Relaxed surfaces of Nb4Ni5Sn5 (I-4)

Miller indices refer to the conventional cell with roughly a = 9.4 Å, c = 6.0 Å. A slab's termination, or an adsorbate's site, needn't be the most stable one. Unless it was free, the lattice is the bulk crystal's, which may come from another functional.

A (110) slab (16 Nb, 20 Ni and 20 Sn atoms), relaxed in r2SCAN with the first 18 atoms held:
56
Lattice="7.2561 0 0 2.3792 10.852 0 0 0 28.0169" pbc="T T F"
Ni 1.215 3.659 11.887
Ni 6.033 9.085 11.887
Nb 7.248 1.656 12.668
Sn 6.19 4.457 12.746
Nb 4.809 7.082 12.668
Sn 3.752 9.883 12.746
Ni 4.898 2.349 13.307
Ni 2.459 7.775 13.307
Sn 2.409 2.713 14.008
Sn 7.226 8.139 14.008
Ni 1.028 0.61 14.71
Ni 5.846 6.036 14.71
Sn 5.85 1.043 15.271
Nb 4.804 3.819 15.349
Sn 3.412 6.469 15.271
Nb 2.366 9.245 15.349
Ni 2.494 4.234 16.13
Ni 7.312 9.66 16.13
Sn 6.346 10.627 7.5
Ni 7.044 3.335 8.149
Ni 4.637 8.78 8.164
Sn 4.543 3.864 8.477
Sn 2.131 9.228 8.593
Nb 6.002 1.199 8.854
Nb 3.518 6.511 8.898
Ni 3.751 1.532 9.525
Ni 8.518 6.896 9.546
Sn 1.326 2.151 9.829
Sn 6.098 7.547 9.821
Nb 7.207 4.804 10.039
Nb 4.764 10.237 10.009
Ni 7.247 0.009 10.72
Ni 4.776 5.435 10.714
Nb 3.658 3.239 11.36
Nb 8.458 8.662 11.371
Sn 4.782 0.466 11.581
Sn 2.323 5.891 11.606
Sn 7.343 4.882 16.416
Sn 4.896 10.305 16.429
Nb 6.011 7.563 16.648
Nb 1.19 2.13 16.655
Ni 6.051 2.747 17.305
Ni 3.606 8.151 17.291
Nb 4.912 0.516 18.01
Nb 2.478 5.948 17.978
Sn 3.572 3.161 18.182
Sn 8.396 8.579 18.197
Ni 2.415 0.934 18.486
Ni 7.281 6.341 18.474
Nb 6.049 4.403 19.11
Nb 3.577 9.867 19.173
Sn 4.992 7.28 19.443
Sn 7.379 1.868 19.53
Ni 3.753 5.082 19.839
Ni 8.447 10.506 19.869
Sn 5.961 10.487 20.531

A (110) slab (16 Nb, 20 Ni and 20 Sn atoms), relaxed in r2SCAN:
56
Lattice="5.9487 0 0 0 13.2369 0 0 0 28.0169" pbc="T T F"
Sn 4.777 10.122 7.506
Ni 2.798 1.158 8.139
Ni 5.805 7.831 8.167
Sn 4.358 5.706 8.486
Sn 1.289 12.354 8.585
Nb 1.491 5.877 8.876
Nb 4.299 12.568 8.86
Ni 0.185 4.003 9.533
Ni 3.101 10.631 9.531
Sn 4.529 2.088 9.791
Sn 1.565 8.645 9.836
Nb 1.535 1.926 10.043
Nb 4.521 8.521 10.001
Ni 2.959 6.575 10.705
Ni 5.915 13.23 10.727
Nb 4.498 4.651 11.346
Nb 1.509 11.268 11.377
Sn 1.535 4.535 11.6
Sn 4.499 11.155 11.586
Ni 3.116 2.598 11.872
Ni 0.143 9.215 11.878
Nb 4.421 0.669 12.661
Sn 1.433 0.854 12.745
Nb 1.452 7.286 12.665
Sn 4.41 7.467 12.745
Ni 5.808 5.429 13.305
Ni 2.827 12.047 13.308
Sn 4.45 3.317 14.001
Sn 1.476 9.92 14.016
Ni 5.801 1.19 14.709
Ni 2.834 7.808 14.711
Sn 1.436 5.77 15.272
Sn 4.408 12.383 15.272
Nb 4.426 5.951 15.352
Nb 1.446 12.568 15.356
Ni 3.117 4.022 16.139
Ni 0.141 10.639 16.145
Sn 1.525 2.082 16.431
Sn 4.509 8.701 16.417
Nb 4.484 1.969 16.64
Nb 1.524 8.586 16.671
Ni 2.941 0.007 17.29
Ni 5.933 6.662 17.312
Nb 1.547 4.716 18.016
Nb 4.509 11.311 17.974
Sn 4.539 4.592 18.181
Sn 1.554 11.149 18.226
Ni 0.127 2.606 18.486
Ni 3.159 9.234 18.484
Nb 4.466 7.36 19.141
Nb 1.325 0.668 19.157
Sn 4.264 0.883 19.432
Sn 1.384 7.531 19.531
Ni 2.831 5.406 19.85
Ni 5.772 12.079 19.878
Sn 1.803 3.115 20.511

A (110) slab (8 Nb, 10 Ni and 10 Sn atoms), relaxed in r2SCAN with the first 11 atoms held:
28
Lattice="5.9487 0 0 2.9744 6.6185 0 0 0 27.3157" pbc="T T F"
Nb 4.488 4.65 11.37
Sn 7.477 4.572 11.554
Ni 3.11 2.608 11.887
Nb 4.435 0.671 12.668
Sn 1.446 0.855 12.746
Ni 5.813 5.43 13.307
Sn 4.462 3.309 14.008
Ni 5.813 1.188 14.71
Sn 7.395 5.764 15.271
Nb 4.435 5.947 15.349
Ni 3.11 4.011 16.13
Sn 1.79 3.508 7.466
Ni 2.795 1.237 8.13
Sn 4.327 5.757 8.564
Nb 7.35 5.94 8.82
Ni 6.089 4.037 9.514
Sn 4.525 2.067 9.834
Nb 1.532 1.929 10
Ni 8.914 6.613 10.707
Sn 1.533 2.08 16.411
Nb 4.493 1.968 16.661
Ni 2.953 0.026 17.296
Nb 7.502 4.696 17.972
Sn 4.541 4.562 18.202
Ni 6.118 2.629 18.466
Nb 1.421 0.717 19.102
Sn 4.291 0.945 19.524
Ni 2.849 5.53 19.829

A (120) slab (20 Nb, 25 Ni and 25 Sn atoms), relaxed in r2SCAN:
70
Lattice="5.9487 0 0 0 20.9295 0 0 0 23.4795" pbc="T T F"
Sn 4.425 18.851 7.235
Sn 4.314 1.877 7.253
Sn 4.287 10.721 7.422
Sn 4.384 14.656 7.449
Ni 5.82 3.939 7.61
Nb 1.525 18.846 7.618
Nb 1.447 1.924 7.702
Sn 4.793 6.261 7.691
Ni 5.753 8.576 7.658
Nb 1.384 10.581 7.69
Ni 0.094 12.654 7.706
Nb 1.443 14.745 7.684
Ni 0.075 16.792 7.704
Ni 0.101 20.869 7.75
Sn 1.582 4.292 9.455
Sn 1.495 8.196 9.503
Ni 3.097 18.855 9.497
Ni 2.942 2.031 9.635
Nb 4.524 4.08 9.579
Nb 4.463 8.417 9.627
Ni 2.832 10.356 9.636
Ni 2.828 14.828 9.641
Nb 4.455 16.776 9.598
Nb 4.475 20.925 9.636
Ni 3.172 6.261 9.742
Sn 1.57 12.605 9.718
Sn 1.463 16.958 9.84
Sn 1.502 20.744 9.861
Ni 0.162 4.18 11.567
Sn 4.527 10.593 11.606
Sn 4.416 14.503 11.61
Ni 5.802 0.135 11.735
Nb 1.452 2.075 11.707
Nb 1.537 6.301 11.742
Ni 0.051 8.372 11.74
Nb 1.537 10.442 11.738
Ni 5.802 16.608 11.745
Sn 4.45 18.837 11.74
Nb 1.452 14.668 11.773
Sn 4.416 2.24 11.87
Sn 4.527 6.151 11.874
Ni 0.162 12.564 11.912
Sn 1.502 16.929 13.618
Sn 1.463 20.715 13.64
Ni 3.172 10.483 13.737
Ni 2.828 1.915 13.839
Sn 1.57 4.139 13.762
Ni 2.832 6.387 13.844
Ni 2.942 14.713 13.845
Nb 4.475 16.748 13.844
Nb 4.463 8.327 13.853
Nb 4.524 12.663 13.9
Nb 4.455 20.897 13.881
Sn 1.495 8.548 13.976
Sn 1.582 12.452 14.024
Ni 3.097 18.818 13.982
Ni 0.101 16.804 15.73
Nb 1.443 1.998 15.796
Ni 0.094 4.089 15.774
Nb 1.384 6.163 15.789
Ni 5.753 8.167 15.822
Sn 4.793 10.483 15.789
Nb 1.447 14.82 15.777
Ni 0.075 20.881 15.776
Ni 5.82 12.804 15.87
Nb 1.525 18.827 15.861
Sn 4.384 2.087 16.03
Sn 4.287 6.023 16.058
Sn 4.314 14.867 16.227
Sn 4.425 18.822 16.245

A (312) slab (20 Nb, 25 Ni and 25 Sn atoms), relaxed in r2SCAN with the first 14 atoms held:
70
Lattice="7.2561 0 0 2.3792 17.1167 0 0 0 23.506" pbc="T T F"
Sn 4.763 6.131 11.637
Ni 7.176 10.17 11.586
Sn 7.103 2.43 11.698
Nb 7.269 7.66 11.744
Sn 2.409 9.397 11.749
Nb 4.826 11.104 11.717
Ni 4.818 13.677 11.749
Sn 5.004 16.318 11.743
Ni 2.57 17.027 11.722
Ni 4.822 3.6 11.771
Nb 2.394 4.266 11.769
Nb 2.401 14.559 11.768
Ni 2.323 6.793 11.918
Sn 7.277 12.711 11.92
Sn 7.297 2.734 7.265
Sn 4.853 5.988 7.433
Sn 4.839 16.303 7.367
Ni 2.33 6.693 7.488
Sn 2.439 9.293 7.5
Nb 7.26 7.624 7.617
Sn 7.207 12.673 7.58
Ni 4.964 13.692 7.622
Ni 0.06 0.184 7.656
Nb 4.847 0.922 7.672
Nb 2.479 4.214 7.678
Ni 7.15 10.123 7.718
Nb 4.783 11.03 7.654
Ni 4.771 3.352 7.775
Sn 3.513 12.962 9.544
Ni 5.996 17.044 9.521
Nb 1.222 0.834 9.577
Nb 6.087 4.257 9.648
Ni 6.246 6.724 9.623
Sn 5.818 9.205 9.648
Ni 3.594 10.423 9.647
Nb 8.422 11.066 9.64
Nb 6.013 14.534 9.593
Sn 8.455 16.221 9.647
Ni 1.253 3.425 9.657
Sn 1.427 6.058 9.677
Ni 8.324 13.614 9.735
Sn 3.697 2.429 9.876
Sn 8.297 16.409 13.632
Nb 1.223 0.779 13.849
Sn 3.614 2.534 13.828
Ni 1.12 3.306 13.761
Ni 6.108 6.889 13.833
Sn 6.215 9.506 13.801
Ni 3.788 10.204 13.834
Sn 3.388 12.706 13.793
Nb 6.025 4.308 13.86
Nb 3.631 7.726 13.918
Ni 8.386 13.887 13.855
Nb 5.929 14.527 13.903
Sn 1.285 5.837 14.032
Ni 5.91 17.05 14.028
Ni 4.945 3.458 15.798
Nb 7.323 7.792 15.813
Nb 4.827 11.167 15.81
Ni 4.67 13.666 15.772
Nb 2.312 14.581 15.813
Ni 9.512 17.006 15.779
Nb 4.783 0.763 15.9
Sn 7.189 2.425 15.894
Ni 2.537 7.058 15.874
Ni 7.135 10.251 15.955
Sn 4.972 6.085 16.078
Sn 2.423 9.638 16.121
Sn 7.242 12.873 16.097
Sn 4.773 16.255 16.254

A (121) slab (12 Nb, 15 Ni and 15 Sn atoms), relaxed in r2SCAN with the first 14 atoms held:
42
Lattice="7.2561 0 0 -3.5984 10.4903 0 0 0 23.4857" pbc="T T F"
Sn 4.797 0.167 10.823
Sn 1.373 2.043 10.813
Sn 4.847 4.193 10.934
Sn 1.032 6.285 11.008
Sn -2.325 8.277 11.091
Ni 0.08 4.032 11.707
Ni 3.467 6.267 11.716
Ni 0 0 11.79
Ni 0.115 8.561 11.752
Ni 3.653 2.121 11.983
Nb 6.081 2.121 12.649
Nb 2.43 4.167 12.641
Nb 2.425 8.39 12.62
Nb 2.416 0.022 12.672
Sn -1.161 6.357 7.612
Sn 2.489 8.313 7.574
Sn 2.496 0.201 7.799
Sn 5.711 2.093 7.825
Sn 2.514 3.959 7.847
Ni 0.97 2.069 8.34
Ni 4.889 4.359 8.348
Ni 1.288 10.315 8.3
Ni 1.249 6.269 8.438
Ni -2.375 8.414 8.485
Nb -0.015 4.18 9.168
Nb 3.627 6.299 9.226
Nb 0.034 8.402 9.217
Nb 3.642 10.454 9.182
Sn -0.025 4.448 14.203
Sn 3.878 6.245 14.196
Sn 0.038 8.44 14.417
Sn 6.988 0.011 14.489
Sn 3.726 1.972 14.554
Ni 6.167 2.381 15.148
Ni 2.533 8.157 15.123
Ni 2.151 0.016 15.153
Ni 2.463 4.224 15.235
Ni -1.134 6.347 15.494
Nb 1.188 2.187 15.859
Nb -2.431 8.387 15.94
Nb 4.89 4.274 15.984
Nb 1.313 6.278 15.965

A (101) slab (12 Nb, 15 Ni and 15 Sn atoms), relaxed in r2SCAN with the first 16 atoms held:
42
Lattice="7.2561 0 0 1.2192 7.1529 0 0 0 29.1253" pbc="T T F"
Ni 6.152 0.382 11.694
Sn 3.712 0.448 12.411
Ni 3.467 5.537 12.824
Nb 2.43 3.252 13.017
Sn 1.032 5.893 13.437
Ni 7.336 3.58 13.901
Nb 6.081 1.451 13.989
Sn 4.847 4.091 14.503
Ni 3.653 1.77 14.574
Nb 3.635 6.75 14.973
Sn 1.373 2.261 15.638
Ni 0 0 15.758
Nb 7.243 4.912 16.035
Sn 4.797 0.609 16.527
Ni 4.933 5.477 16.715
Sn 2.493 5.543 17.431
Sn 6.171 2.609 7.391
Ni 4.726 0.497 7.876
Nb 4.846 5.287 8.1
Sn 2.213 0.811 8.296
Ni 2.548 5.603 8.904
Nb 1.262 3.493 9.039
Sn 7.329 6.156 9.438
Ni 6.093 3.869 9.605
Nb 4.843 1.638 9.925
Sn 3.812 4.304 10.647
Ni 2.426 2.045 10.729
Nb 2.435 6.969 11.011
Sn 7.234 2.656 11.52
Ni 1.025 3.472 17.829
Nb 7.25 1.161 18.047
Sn 5.847 3.804 18.401
Ni 4.911 1.52 18.913
Nb 4.892 6.523 19.026
Sn 2.416 2.005 19.449
Ni 2.424 6.85 19.675
Nb 1.174 4.711 19.982
Ni 6.079 4.999 20.648
Sn 6.116 0.217 20.821
Nb 4.835 2.821 20.947
Sn 3.665 5.46 21.477
Ni 2.383 3.324 21.598

A (001) slab (16 Nb, 20 Ni and 20 Sn atoms), relaxed in r2SCAN with the first 23 atoms held:
56
Lattice="9.3599 0 0 0 9.3599 0 0 0 26.5422" pbc="T T F"
Nb 8.442 1.867 11.825
Sn 5.523 2.628 11.811
Sn 3.837 6.732 11.811
Nb 0.918 7.493 11.825
Sn 2.052 0.843 11.892
Nb 2.813 3.762 11.878
Sn 0 4.68 11.852
Nb 6.547 5.598 11.878
Sn 7.308 8.517 11.892
Ni 7.364 3.676 13.203
Ni 1.996 5.684 13.203
Ni 0 0 13.339
Ni 3.676 1.996 13.474
Ni 5.684 7.364 13.474
Sn 4.68 0 14.826
Sn 8.517 2.052 14.785
Nb 5.598 2.813 14.799
Nb 3.762 6.547 14.799
Sn 0.843 7.308 14.785
Nb 1.867 0.918 14.853
Sn 2.628 3.837 14.867
Sn 6.732 5.523 14.867
Nb 7.493 8.442 14.853
Ni 3.621 1.945 7.622
Ni 5.739 7.415 7.622
Ni 0 0 7.664
Sn 8.406 2.127 8.731
Sn 0.954 7.233 8.731
Sn 4.68 0 8.849
Sn 2.629 3.934 8.828
Sn 6.731 5.426 8.828
Nb 5.562 2.809 8.918
Nb 3.798 6.551 8.918
Nb 1.811 0.986 8.977
Nb 7.549 8.374 8.977
Ni 6.665 0.998 10.249
Ni 2.695 8.362 10.249
Ni 4.68 4.68 10.425
Ni 0.981 2.716 10.466
Ni 8.379 6.644 10.466
Ni 6.657 0.992 16.208
Ni 2.703 8.368 16.208
Ni 4.68 4.68 16.258
Ni 0.98 2.685 16.43
Ni 8.38 6.675 16.43
Nb 8.366 1.773 17.712
Nb 0.994 7.587 17.712
Nb 2.814 3.773 17.755
Sn 0 4.68 17.815
Nb 6.546 5.587 17.755
Sn 2.03 0.924 17.949
Sn 5.422 2.619 17.859
Sn 3.937 6.741 17.859
Sn 7.33 8.436 17.949
Ni 7.406 3.647 19.031
Ni 1.954 5.713 19.031

A (310) slab (32 Nb, 40 Ni and 40 Sn atoms), relaxed in r2SCAN:
112
Lattice="5.9487 0 0 0 29.5987 0 0 0 26.6195" pbc="T T F"
Ni 0.146 0.048 7.602
Ni 2.771 8.812 7.615
Ni 0.214 11.863 7.6
Ni 5.723 23.543 7.635
Ni 3.124 26.635 7.564
Sn 4.484 10.355 8.598
Sn 1.473 25.108 8.599
Sn 1.645 1.785 8.709
Sn 4.444 4.461 8.767
Sn 1.273 7.138 8.784
Sn 4.565 16.493 8.753
Sn 1.439 19.208 8.802
Sn 4.23 21.883 8.815
Nb 4.555 1.5 8.919
Sn 1.629 13.423 8.931
Nb 4.543 13.387 8.926
Nb 1.557 28.138 8.917
Nb 4.325 7.415 8.973
Nb 1.506 10.345 8.971
Nb 1.581 16.282 8.951
Nb 1.339 22.174 9.002
Nb 4.442 25.105 8.957
Sn 4.541 28.152 8.95
Ni 0.127 26.539 10.249
Ni 2.886 0.113 10.26
Ni 3.132 11.783 10.253
Ni 5.865 14.901 10.298
Ni 5.855 2.875 10.401
Ni 3.072 6.028 10.43
Ni 5.89 8.877 10.365
Ni 2.868 17.644 10.448
Ni 2.899 23.644 10.377
Ni 0.087 20.797 10.463
Sn 1.535 4.414 11.617
Sn 4.502 19.192 11.664
Sn 4.449 1.302 11.848
Nb 1.48 1.49 11.811
Nb 4.497 4.431 11.82
Nb 1.501 7.429 11.794
Nb 4.416 10.363 11.787
Sn 1.43 10.587 11.815
Sn 4.481 13.329 11.845
Nb 4.46 22.207 11.822
Nb 1.426 25.146 11.793
Sn 4.384 25.359 11.809
Sn 1.491 28.127 11.821
Sn 1.475 16.075 11.89
Nb 4.46 16.278 11.872
Nb 1.517 19.207 11.86
Sn 4.482 7.424 12.045
Sn 1.494 22.204 12.076
Ni 0.143 5.831 13.187
Ni 2.819 8.987 13.194
Ni 3.106 20.614 13.222
Ni 5.779 23.78 13.211
Ni 2.993 2.968 13.286
Ni 0.018 17.751 13.333
Ni 0.132 0.105 13.397
Ni 5.793 11.732 13.426
Ni 3.117 14.888 13.432
Ni 2.805 26.537 13.409
Sn 4.468 28.114 14.544
Sn 1.508 13.295 14.574
Nb 1.486 4.441 14.747
Sn 4.449 4.644 14.729
Nb 4.491 1.513 14.76
Sn 1.507 7.39 14.774
Sn 4.404 10.132 14.804
Nb 1.442 10.356 14.833
Nb 4.475 13.29 14.825
Nb 1.522 16.288 14.799
Nb 4.454 19.229 14.808
Sn 1.474 19.417 14.772
Sn 4.465 22.191 14.799
Sn 1.41 24.959 14.81
Nb 4.4 25.172 14.827
Nb 1.486 28.111 14.798
Sn 1.527 1.528 14.956
Sn 4.51 16.305 15.002
Ni 5.842 3.075 16.172
Ni 0.098 14.691 16.19
Ni 2.881 17.844 16.219
Ni 5.873 26.674 16.242
Ni 3.061 29.521 16.157
Ni 2.891 5.818 16.321
Ni 2.916 11.842 16.254
Ni 0.158 8.936 16.367
Ni 5.86 20.606 16.36
Ni 3.101 23.779 16.37
Nb 4.48 10.374 17.649
Nb 1.35 13.304 17.647
Nb 4.313 28.144 17.618
Nb 4.556 4.437 17.669
Nb 1.568 7.332 17.693
Sn 4.604 7.296 17.688
Nb 1.581 19.219 17.7
Sn 1.566 22.166 17.669
Nb 4.531 22.18 17.703
Nb 1.467 25.213 17.662
Sn 4.413 1.511 17.817
Sn 4.248 13.581 17.835
Sn 1.256 28.435 17.804
Sn 1.59 4.226 17.866
Sn 1.47 16.258 17.853
Sn 4.62 18.935 17.911
Sn 1.51 10.364 18.022
Sn 4.448 25.21 18.02
Ni 3.188 8.856 19.019
Ni 5.745 11.907 19.005
Ni 3.12 20.671 19.018
Ni 2.749 26.775 18.984
Ni 0.149 23.683 19.056

A (231) slab (20 Nb, 25 Ni and 25 Sn atoms), relaxed in r2SCAN with the first 25 atoms held:
70
Lattice="7.2561 0 0 -1.1599 15.0935 0 0 0 26.996" pbc="T T F"
Sn 3.471 10.82 11.376
Nb 6.081 2.26 11.54
Ni 2.554 13.206 11.585
Sn 0.03 8.766 11.778
Nb 2.416 0.221 12.038
Sn 3.811 6.645 12.149
Ni 5.905 10.963 12.07
Nb 4.864 13.236 12.468
Sn -0.021 4.82 12.584
Ni 2.519 8.785 12.568
Ni 6.092 6.986 13.27
Sn 3.712 2.562 13.385
Nb 4.868 9.128 13.447
Ni 2.438 4.877 13.563
Sn 7.069 0.603 13.755
Nb 1.263 7.137 13.919
Ni 6.152 2.989 13.964
Sn 2.468 13.642 14.158
Ni 2.247 0.746 14.449
Nb 4.855 5.098 14.418
Sn 6.25 11.521 14.528
Nb 1.206 3.02 14.847
Ni 4.957 13.662 14.947
Sn 2.417 9.696 14.963
Ni 1.274 11.862 15.649
Sn 5 12.083 7.495
Ni 3.79 14.226 7.881
Sn 1.302 10.198 8.063
Ni 0.116 12.402 8.518
Sn 4.959 7.866 8.83
Nb 6.133 14.459 8.838
Ni 3.717 10.296 8.866
Sn 0.885 6.024 9.241
Ni 0.082 8.379 9.218
Nb 2.538 12.565 9.172
Sn 1.338 1.758 9.637
Sn 4.924 4.154 9.633
Nb 6.069 10.473 9.626
Ni 3.407 6.119 9.737
Nb 2.43 8.374 10.048
Ni 0.07 3.886 10.212
Sn 3.647 15.085 10.245
Ni 3.635 2.124 10.868
Nb 2.398 4.21 11.021
Sn 0.142 12.751 11.031
Ni -1.146 15.057 11.199
Sn 6.16 7.428 15.796
Nb 0.053 13.99 15.819
Ni 4.871 9.753 15.936
Sn 2.193 5.481 16.188
Nb 3.714 12.007 16.269
Ni 1.35 7.902 16.366
Sn 6.075 3.451 16.581
Ni 4.624 5.615 16.841
Nb -0.004 10.003 16.818
Sn 2.655 1.286 16.867
Nb 3.633 7.895 17.184
Ni 1.317 3.355 17.343
Sn 4.831 14.652 17.259
Ni 4.893 1.678 18.118
Nb 3.603 3.767 18.107
Sn 1.358 12.324 18.161
Ni 0.057 14.65 18.321
Nb 0.086 1.725 18.593
Sn 4.639 10.309 18.567
Ni 3.776 12.825 18.645
Sn 1.529 8.594 18.941
Ni -0.134 10.536 19.139
Nb 2.491 14.866 19.055
Nb 6.028 12.823 19.33

A (130) slab (32 Nb, 40 Ni and 40 Sn atoms), relaxed in r2SCAN:
112
Lattice="5.9487 0 0 0 29.5987 0 0 0 26.6195" pbc="T T F"
Sn 4.288 2.293 7.35
Ni 5.845 0.258 7.519
Sn 1.396 16.937 7.454
Nb 1.446 2.155 7.83
Sn 4.29 6.062 7.947
Nb 4.419 16.878 7.86
Sn 1.325 20.804 7.937
Ni 0.057 4.102 8.227
Ni 3.06 18.84 8.234
Nb 1.432 6.038 8.398
Nb 4.413 20.79 8.397
Ni 5.809 8.046 8.59
Ni 2.838 22.805 8.564
Sn 4.806 10.332 9.007
Sn 1.84 25.103 8.976
Ni 2.889 27.36 9.241
Ni 5.853 12.59 9.273
Sn 4.407 14.625 9.503
Nb 1.499 14.651 9.484
Sn 1.453 29.404 9.502
Nb 4.444 29.44 9.471
Ni 3.058 1.829 9.661
Ni 0.116 16.612 9.703
Nb 4.419 3.873 10.074
Nb 1.468 18.671 10.095
Sn 1.455 3.656 10.297
Ni 2.909 5.88 10.34
Sn 4.454 18.429 10.305
Ni 5.897 20.664 10.334
Sn 4.549 22.928 10.449
Sn 1.567 8.144 10.479
Nb 1.547 22.687 10.539
Nb 4.513 7.905 10.561
Ni 3.184 10.039 11.035
Ni 0.216 24.824 11.009
Sn 1.535 12.011 11.086
Sn 4.517 26.799 11.065
Nb 4.501 12.173 11.232
Nb 1.534 26.958 11.205
Ni 2.874 14.103 11.533
Ni 5.847 28.897 11.51
Sn 4.445 1.479 11.852
Sn 1.486 16.276 11.875
Ni 5.746 3.698 12.186
Ni 2.791 18.494 12.191
Nb 1.407 5.644 12.403
Nb 4.397 20.437 12.393
Ni 3.127 22.524 12.53
Sn 4.373 5.788 12.57
Ni 0.138 7.733 12.553
Sn 1.416 20.585 12.565
Nb 1.547 9.785 13.031
Nb 4.53 24.577 13.004
Sn 4.531 9.642 13.135
Sn 1.565 24.429 13.109
Ni 0.073 11.845 13.322
Ni 3.048 26.634 13.297
Sn 4.539 14.05 13.511
Sn 1.557 28.837 13.485
Nb 1.556 13.901 13.615
Nb 4.521 28.693 13.589
Sn 1.399 3.092 14.05
Ni 3.112 1.147 14.067
Ni 0.152 15.954 14.09
Sn 4.39 17.893 14.055
Nb 4.382 3.236 14.216
Nb 1.423 18.042 14.226
Ni 2.772 5.181 14.434
Ni 5.765 19.984 14.428
Sn 4.46 22.202 14.744
Sn 1.471 7.4 14.768
Ni 2.873 9.582 15.11
Ni 5.848 24.375 15.087
Nb 4.508 11.52 15.414
Nb 1.527 26.306 15.387
Sn 4.509 26.467 15.533
Sn 1.543 11.679 15.555
Ni 3.191 13.654 15.611
Ni 0.209 28.439 15.585
Sn 4.541 0.736 16.14
Nb 1.539 0.975 16.058
Nb 4.522 15.792 16.08
Sn 1.575 15.55 16.17
Ni 5.884 2.999 16.28
Sn 4.429 5.223 16.322
Ni 2.922 17.814 16.286
Sn 1.48 20.049 16.314
Nb 1.445 5.007 16.545
Nb 4.443 19.807 16.525
Ni 3.09 21.866 16.917
Ni 0.083 7.051 16.959
Nb 1.47 9.038 17.149
Sn 4.428 9.074 17.118
Nb 4.474 23.827 17.136
Sn 1.433 23.853 17.116
Ni 2.879 25.888 17.346
Ni 5.863 11.119 17.379
Sn 4.814 13.375 17.643
Sn 1.832 28.146 17.612
Ni 2.835 0.834 18.03
Ni 5.812 15.673 18.055
Nb 4.407 2.842 18.222
Nb 1.438 17.688 18.223
Ni 3.031 4.777 18.392
Ni 0.086 19.638 18.386
Sn 1.316 2.817 18.673
Sn 4.3 17.674 18.682
Nb 4.421 6.725 18.789
Nb 1.445 21.6 18.76
Ni 2.87 8.622 19.1
Sn 4.37 21.541 19.166
Sn 1.313 6.587 19.269
